Relaxed structures from a DFT study of the C11b MoSi2(110) / 7.1 O atoms per nm² / C11b MoSi2(110) junction

They can include metastable forms and reference structures, such as a clean host or a free molecule. Learned potentials proposed many of the starting structures, and made any amorphous part.

One of the parted halves (Mo19O5Si39), relaxed in r2SCAN with the first 24 atoms held:
63
Lattice="9.0348 0 0 4.4962 7.8366 0 0 0 36" pbc="T T F"
Si 1.114 0.645 6.5
Si 5.632 0.645 6.5
Mo 3.383 1.959 6.5
Mo 7.9 1.959 6.5
Si 5.651 3.273 6.5
Si 10.169 3.273 6.5
Si 3.362 4.564 6.5
Si 7.88 4.564 6.5
Mo 5.631 5.877 6.5
Mo 10.148 5.877 6.5
Si 7.899 7.191 6.5
Si 12.417 7.191 6.5
Mo 0 0 8.764
Mo 4.517 0 8.764
Si 2.268 1.314 8.764
Si 6.786 1.314 8.764
Si 4.497 2.604 8.764
Si 9.014 2.604 8.764
Mo 2.248 3.918 8.764
Mo 6.765 3.918 8.764
Si 4.517 5.232 8.764
Si 9.034 5.232 8.764
Si 6.745 6.523 8.764
Si 11.262 6.523 8.764
Si 1.107 0.649 11.01
Si 5.644 0.65 11.029
Mo 3.372 1.957 11.01
Mo 7.898 1.97 10.992
Si 5.653 3.282 11.007
Si 10.172 3.27 11.039
Si 7.886 4.575 11.05
Mo 5.637 5.867 11.006
Mo 10.145 5.877 11.021
Si 12.417 7.183 11.046
Si 3.365 4.566 11.072
Si 7.885 7.183 11.056
Si 4.557 2.599 13.149
Mo 4.53 0.012 13.243
Si 8.987 2.625 13.23
Mo 13.521 7.824 13.2
Si 2.285 1.191 13.317
Si 6.798 1.324 13.327
Mo 2.265 3.943 13.285
Mo 6.747 3.917 13.284
Si 11.282 6.519 13.307
Si 4.5 5.192 13.356
Si 9.041 5.23 13.353
Si 6.722 6.545 13.393
O 2.253 2.209 14.687
Si 5.826 0.739 15.526
Mo 8.154 2.043 15.455
Mo 5.581 5.768 15.482
Mo 10.102 6.086 15.465
Si 12.438 7.249 15.452
Si 7.945 4.721 15.563
Si 7.901 7.249 15.592
Si 3.22 4.689 15.709
Si 5.994 3.337 15.761
O 5.048 2.041 16.274
Si 2.12 2.055 16.332
O 2.761 0.574 16.615
O 9.605 2.004 16.76
O 2.834 3.448 16.802

One of the parted halves (Mo24Si47), relaxed in r2SCAN with the first 24 atoms held:
71
Lattice="9.0348 0 0 4.4962 7.8366 0 0 0 36" pbc="T T F"
Mo 4.492 0.257 27.029
Mo 9.009 0.257 27.029
Si 2.243 1.571 27.029
Si 6.761 1.571 27.029
Si 4.472 2.861 27.029
Si 8.989 2.861 27.029
Mo 6.74 4.175 27.029
Mo 11.258 4.175 27.029
Si 4.491 5.489 27.029
Si 9.009 5.489 27.029
Si 6.72 6.78 27.029
Si 11.237 6.78 27.029
Si 1.089 0.902 29.293
Si 5.606 0.902 29.293
Mo 3.357 2.216 29.293
Mo 7.875 2.216 29.293
Si 5.626 3.53 29.293
Si 10.143 3.53 29.293
Si 3.337 4.821 29.293
Si 7.854 4.821 29.293
Mo 5.605 6.134 29.293
Mo 10.123 6.134 29.293
Si 7.874 7.448 29.293
Si 12.391 7.448 29.293
Mo 4.492 0.229 18.041
Si 6.757 1.598 18.014
Si 4.462 2.856 18.047
Si 8.945 2.885 17.978
Mo 11.233 4.19 18.041
Si 4.513 5.473 18.014
Si 8.966 5.465 18.011
Si 6.718 6.73 17.978
Si 11.238 6.781 18.029
Mo 9.019 0.263 18.051
Mo 6.72 4.164 18.119
Si 1.107 0.913 20.173
Si 5.6 0.897 20.211
Si 5.618 3.525 20.248
Si 10.159 3.499 20.185
Si 3.329 4.818 20.211
Si 7.863 4.826 20.242
Si 7.855 7.478 20.184
Si 12.405 7.456 20.21
Mo 3.383 2.231 20.31
Mo 7.868 2.22 20.279
Mo 5.605 6.127 20.279
Mo 10.124 6.136 20.266
Mo 4.495 0.249 22.522
Mo 9.014 0.26 22.509
Si 2.237 1.567 22.502
Si 6.753 1.566 22.502
Si 4.47 2.861 22.482
Si 9.001 2.867 22.49
Mo 6.743 4.177 22.531
Mo 11.252 4.182 22.522
Si 4.483 5.485 22.502
Si 9.005 5.487 22.498
Si 6.73 6.787 22.49
Si 11.243 6.783 22.493
Si 1.093 0.905 24.76
Si 5.608 0.904 24.758
Mo 3.357 2.216 24.781
Mo 7.875 2.214 24.778
Si 5.62 3.527 24.76
Si 10.139 3.527 24.757
Si 3.34 4.822 24.758
Si 7.859 4.823 24.761
Mo 5.604 6.135 24.778
Mo 10.123 6.135 24.78
Si 7.87 7.446 24.757
Si 12.389 7.447 24.757

One of the parted halves (Mo19O4Si39), relaxed in r2SCAN with the first 24 atoms held:
62
Lattice="9.0348 0 0 4.4962 7.8366 0 0 0 36" pbc="T T F"
Si 1.114 0.645 6.5
Si 5.632 0.645 6.5
Mo 3.383 1.959 6.5
Mo 7.9 1.959 6.5
Si 5.651 3.273 6.5
Si 10.169 3.273 6.5
Si 3.362 4.564 6.5
Si 7.88 4.564 6.5
Mo 5.631 5.877 6.5
Mo 10.148 5.877 6.5
Si 7.899 7.191 6.5
Si 12.417 7.191 6.5
Mo 0 0 8.764
Mo 4.517 0 8.764
Si 2.268 1.314 8.764
Si 6.786 1.314 8.764
Si 4.497 2.604 8.764
Si 9.014 2.604 8.764
Mo 2.248 3.918 8.764
Mo 6.765 3.918 8.764
Si 4.517 5.232 8.764
Si 9.034 5.232 8.764
Si 6.745 6.523 8.764
Si 11.262 6.523 8.764
Si 1.106 0.65 11.002
Si 5.635 0.648 11.02
Mo 3.374 1.959 11.027
Mo 7.899 1.969 10.986
Si 5.641 3.276 11.027
Si 10.168 3.27 11.042
Si 7.89 4.578 11.04
Mo 5.636 5.871 11.002
Mo 10.145 5.876 11.02
Si 12.416 7.184 11.038
Si 3.364 4.559 11.068
Si 7.885 7.184 11.051
Mo 4.534 0.012 13.245
Si 6.81 1.317 13.247
Mo 6.767 3.918 13.248
Mo 13.518 7.827 13.197
Si 2.267 1.191 13.277
Si 4.568 2.61 13.291
Si 8.978 2.62 13.268
Mo 2.263 3.939 13.287
Si 4.509 5.212 13.32
Si 11.276 6.508 13.3
Si 9.034 5.228 13.367
Si 6.728 6.555 13.396
O 2.236 2.182 14.667
Si 5.839 0.701 15.409
Mo 8.03 1.989 15.477
Si 5.816 3.308 15.51
Mo 5.591 5.779 15.466
Mo 10.097 6.078 15.464
Si 12.451 7.192 15.451
Si 7.888 4.655 15.574
Si 7.85 7.231 15.626
Si 3.218 4.648 15.663
Si 2.095 2.045 16.311
O 2.871 0.651 16.644
O 9.578 1.967 16.705
O 2.868 3.407 16.778

One of the parted halves (Mo24OSi47), relaxed in r2SCAN with the first 24 atoms held:
72
Lattice="9.0348 0 0 4.4962 7.8366 0 0 0 36" pbc="T T F"
Mo 4.492 0.257 27.029
Mo 9.009 0.257 27.029
Si 2.243 1.571 27.029
Si 6.761 1.571 27.029
Si 4.472 2.861 27.029
Si 8.989 2.861 27.029
Mo 6.74 4.175 27.029
Mo 11.258 4.175 27.029
Si 4.491 5.489 27.029
Si 9.009 5.489 27.029
Si 6.72 6.78 27.029
Si 11.237 6.78 27.029
Si 1.089 0.902 29.293
Si 5.606 0.902 29.293
Mo 3.357 2.216 29.293
Mo 7.875 2.216 29.293
Si 5.626 3.53 29.293
Si 10.143 3.53 29.293
Si 3.337 4.821 29.293
Si 7.854 4.821 29.293
Mo 5.605 6.134 29.293
Mo 10.123 6.134 29.293
Si 7.874 7.448 29.293
Si 12.391 7.448 29.293
O 3.359 3.092 16.804
Si 6.78 1.546 17.993
Si 4.533 2.749 17.962
Si 8.927 2.887 17.996
Mo 11.258 4.149 18.006
Si 8.996 5.436 18.015
Si 4.558 5.56 18.047
Si 6.755 6.75 17.993
Si 11.249 6.748 18.023
Mo 4.538 0.158 18.058
Mo 9.029 0.273 18.071
Mo 6.697 4.167 18.112
Si 1.121 0.915 20.171
Si 5.607 0.893 20.21
Si 5.614 3.532 20.249
Si 10.15 3.499 20.195
Si 3.337 4.816 20.211
Si 7.859 4.821 20.238
Si 7.86 7.471 20.192
Si 12.403 7.457 20.218
Mo 3.387 2.238 20.285
Mo 7.862 2.22 20.277
Mo 5.609 6.132 20.292
Mo 10.132 6.124 20.271
Mo 4.495 0.248 22.52
Mo 9.015 0.26 22.511
Si 2.238 1.566 22.494
Si 6.752 1.564 22.502
Si 4.47 2.857 22.475
Si 8.999 2.864 22.49
Mo 6.742 4.175 22.53
Mo 11.253 4.176 22.517
Si 4.484 5.484 22.505
Si 9.005 5.483 22.502
Si 6.733 6.786 22.498
Si 11.246 6.782 22.496
Si 1.094 0.904 24.759
Si 5.609 0.904 24.759
Mo 3.357 2.214 24.78
Mo 7.875 2.214 24.777
Si 5.619 3.525 24.759
Si 10.14 3.526 24.757
Si 3.34 4.82 24.758
Si 7.859 4.822 24.762
Mo 5.604 6.134 24.779
Mo 10.124 6.134 24.778
Si 7.87 7.446 24.759
Si 12.39 7.446 24.757

One of the parted halves (Mo16OSi32), relaxed in r2SCAN with the first 24 atoms held:
49
Lattice="9.0348 0 0 4.4962 7.8366 0 0 0 36" pbc="T T F"
Si 1.114 0.645 6.5
Si 5.632 0.645 6.5
Mo 3.383 1.959 6.5
Mo 7.9 1.959 6.5
Si 5.651 3.273 6.5
Si 10.169 3.273 6.5
Si 3.362 4.564 6.5
Si 7.88 4.564 6.5
Mo 5.631 5.877 6.5
Mo 10.148 5.877 6.5
Si 7.899 7.191 6.5
Si 12.417 7.191 6.5
Mo 0 0 8.764
Mo 4.517 0 8.764
Si 2.268 1.314 8.764
Si 6.786 1.314 8.764
Si 4.497 2.604 8.764
Si 9.014 2.604 8.764
Mo 2.248 3.918 8.764
Mo 6.765 3.918 8.764
Si 4.517 5.232 8.764
Si 9.034 5.232 8.764
Si 6.745 6.523 8.764
Si 11.262 6.523 8.764
Si 5.624 0.64 11.021
Mo 3.383 1.959 11.014
Mo 7.902 1.957 11.046
Si 10.177 3.277 11.02
Si 3.356 4.56 11.041
Mo 5.632 5.874 10.976
Mo 10.148 5.877 11.014
Si 7.905 7.195 11.041
Si 1.121 0.631 11.057
Si 5.648 3.284 11.059
Si 7.871 4.572 11.059
Si 12.426 7.178 11.057
Mo 4.536 0.015 13.195
Mo 11.26 3.909 13.195
Mo 6.725 3.987 13.204
Si 4.499 5.232 13.227
Si 6.753 6.538 13.227
Mo 4.522 7.792 13.202
Si 2.287 1.311 13.311
Si 6.743 1.289 13.26
Si 4.473 2.619 13.313
Si 9.057 2.63 13.258
Si 9.033 5.259 13.313
Si 11.256 6.505 13.311
O 7.985 1.811 14.422

One of the parted halves (Mo27O4Si54), relaxed in r2SCAN with the first 24 atoms held:
85
Lattice="9.0348 0 0 4.4962 7.8366 0 0 0 36" pbc="T T F"
Mo 4.492 0.257 27.029
Mo 9.009 0.257 27.029
Si 2.243 1.571 27.029
Si 6.761 1.571 27.029
Si 4.472 2.861 27.029
Si 8.989 2.861 27.029
Mo 6.74 4.175 27.029
Mo 11.258 4.175 27.029
Si 4.491 5.489 27.029
Si 9.009 5.489 27.029
Si 6.72 6.78 27.029
Si 11.237 6.78 27.029
Si 1.089 0.902 29.293
Si 5.606 0.902 29.293
Mo 3.357 2.216 29.293
Mo 7.875 2.216 29.293
Si 5.626 3.53 29.293
Si 10.143 3.53 29.293
Si 3.337 4.821 29.293
Si 7.854 4.821 29.293
Mo 5.605 6.134 29.293
Mo 10.123 6.134 29.293
Si 7.874 7.448 29.293
Si 12.391 7.448 29.293
O 9.388 2.224 14.644
O 2.875 3.241 14.946
O 2.314 0.585 15.057
Si 1.766 2.116 15.387
Si 5.882 3.797 15.6
Mo 7.723 2.224 15.689
Si 7.88 5.037 15.662
Si 3.188 4.688 15.819
Mo 5.478 6.147 15.809
Mo 10.08 6.218 15.803
Si 12.335 7.414 15.774
Si 5.681 0.799 15.857
Si 7.932 7.516 15.9
O 1.498 2.308 17.04
Si 8.947 2.878 17.847
Si 8.996 5.449 17.939
Mo 4.521 0.236 18.047
Mo 8.963 0.269 17.979
Si 6.708 1.605 17.99
Mo 6.675 4.191 17.975
Si 4.447 5.488 17.983
Si 6.685 6.813 17.973
Si 11.233 6.798 17.979
Si 4.388 2.823 18.095
Mo 11.259 4.217 18.078
Si 1.105 0.905 20.221
Mo 7.876 2.236 20.23
Si 5.609 3.531 20.241
Si 10.142 3.485 20.2
Si 3.337 4.827 20.243
Si 7.857 4.828 20.214
Si 7.844 7.478 20.214
Si 12.404 7.465 20.19
Si 5.609 0.91 20.27
Mo 3.372 2.224 20.326
Mo 5.608 6.133 20.269
Mo 10.118 6.134 20.252
Mo 4.496 0.252 22.527
Mo 9.01 0.261 22.511
Si 2.234 1.568 22.515
Si 6.765 1.571 22.494
Si 4.47 2.864 22.495
Si 8.995 2.867 22.485
Mo 6.746 4.175 22.514
Mo 11.252 4.18 22.523
Si 4.486 5.49 22.499
Si 9.008 5.489 22.485
Si 6.727 6.783 22.492
Si 11.241 6.78 22.486
Si 1.09 0.903 24.76
Si 5.61 0.904 24.759
Mo 3.357 2.216 24.78
Mo 7.874 2.215 24.777
Si 5.623 3.528 24.759
Si 10.138 3.528 24.76
Si 3.339 4.822 24.759
Si 7.859 4.822 24.757
Mo 5.604 6.134 24.777
Mo 10.122 6.134 24.778
Si 7.87 7.444 24.762
Si 12.387 7.445 24.76

One of the parted halves (Mo19O5Si39, net moment 0.6 μB), relaxed in r2SCAN with the first 24 atoms held:
63
Lattice="9.0348 0 0 4.4962 7.8366 0 0 0 36" pbc="T T F"
Si 1.114 0.645 6.5
Si 5.632 0.645 6.5
Mo 3.383 1.959 6.5
Mo 7.9 1.959 6.5
Si 5.651 3.273 6.5
Si 10.169 3.273 6.5
Si 3.362 4.564 6.5
Si 7.88 4.564 6.5
Mo 5.631 5.877 6.5
Mo 10.148 5.877 6.5
Si 7.899 7.191 6.5
Si 12.417 7.191 6.5
Mo 0 0 8.764
Mo 4.517 0 8.764
Si 2.268 1.314 8.764
Si 6.786 1.314 8.764
Si 4.497 2.604 8.764
Si 9.014 2.604 8.764
Mo 2.248 3.918 8.764
Mo 6.765 3.918 8.764
Si 4.517 5.232 8.764
Si 9.034 5.232 8.764
Si 6.745 6.523 8.764
Si 11.262 6.523 8.764
Si 1.106 0.648 11.009
Si 5.645 0.65 11.028
Mo 3.372 1.956 11.011
Mo 7.898 1.971 10.993
Si 5.653 3.283 11.009
Si 10.172 3.269 11.038
Si 7.886 4.575 11.05
Mo 5.637 5.867 11.005
Mo 10.145 5.876 11.021
Si 12.418 7.183 11.047
Si 3.365 4.565 11.071
Si 7.886 7.183 11.054
Mo 4.53 0.012 13.242
Si 4.555 2.599 13.151
Si 8.986 2.624 13.23
Mo 13.521 7.823 13.202
Si 2.284 1.192 13.312
Si 6.798 1.323 13.327
Mo 2.265 3.941 13.283
Mo 6.746 3.918 13.291
Si 11.282 6.518 13.307
Si 4.498 5.193 13.356
Si 9.042 5.229 13.353
Si 6.726 6.547 13.388
O 2.252 2.205 14.685
Si 5.831 0.733 15.526
Mo 8.156 2.039 15.457
Mo 5.58 5.764 15.486
Mo 10.107 6.079 15.466
Si 12.442 7.245 15.453
Si 7.945 4.722 15.567
Si 7.916 7.249 15.577
Si 3.219 4.677 15.703
Si 6.001 3.325 15.768
Si 2.121 2.044 16.329
O 5.051 2.031 16.28
O 2.753 0.557 16.603
O 9.607 1.995 16.761
O 2.837 3.437 16.799
